Computed properties of Zr8C4N (P-4m2)

This crystal was modelled from Zr8C4O (P-4m2; itself a constructed crystal) by replacing O by N.

r2SCAN: meta-GGA DFT (VASP), gave the structure
PBEsol: plane-wave DFT (VASP), relaxed for itself
SevenNet-l3i5: machine-learned potential, relaxed for itself
TM: meta-GGA DFT (VASP), at the r2SCAN geometry

Computing times, on virtual CPUs of a shared Intel Xeon server
Method | k-points | One run
r2SCAN (VASP) | 6×6×3 | 2.7 min on 2 CPUs
PBEsol (VASP) | 6×6×3 | 2.9 min on 1 CPU
TM (VASP) | 6×6×3 | 3.5 min on 2 CPUs
SCAN (VASP) | 6×6×3 | 4.9 min on 2 CPUs
SevenNet-l3i5 | n/a | under 1 s on 1 CPU
One run is the wall time to compute the 13-atom cell from scratch, at fixed geometry with those k-points, plus any analysis of its bands, orbitals and charges, which differs between methods.

The formation energy's elemental references include diamond-cubic C. TM is Tao and Mo's meta-GGA, which comes from an expansion of the density matrix. The density of states is a broadened average over interpolated bands, and can be 20% or more from the value at the Fermi level itself.

The crystal is tetragonal (P-4m2). Its primitive cell in POSCAR format:
Zr8C4N
1.0
-4.6453 0 0
0 -4.6453 0
0 0 9.543
C N Zr
4 1 8
Direct
0 0 0
0.5 0.5 0.5
0 0.5 0.2454
0.5 0 0.7546
0.5 0.5 0
0 0 0.2419
0 0 0.7581
0.5 0.5 0.2546
0.5 0.5 0.7454
0 0.5 0.0123
0.5 0 0.9877
0 0.5 0.4868
0.5 0 0.5132

Formation energy (eV/atom): r2SCAN gives −0.976, PBEsol gives −0.889, SevenNet-l3i5 gives −0.831
Volume per atom (Å³): r2SCAN gives 15.84, PBEsol gives 15.40, SevenNet-l3i5 gives 16.04
Bulk modulus (GPa): SevenNet-l3i5 gives 167
Density of states within 0.4 eV of E_F (states/eV per atom): r2SCAN gives 0.44, PBEsol gives 0.50, TM gives 0.49

It has no band gap in r2SCAN, and the states at the Fermi level are mainly Zr d.

At 0 K, SevenNet-l3i5 finds no imaginary vibration in a supercell of 52 atoms.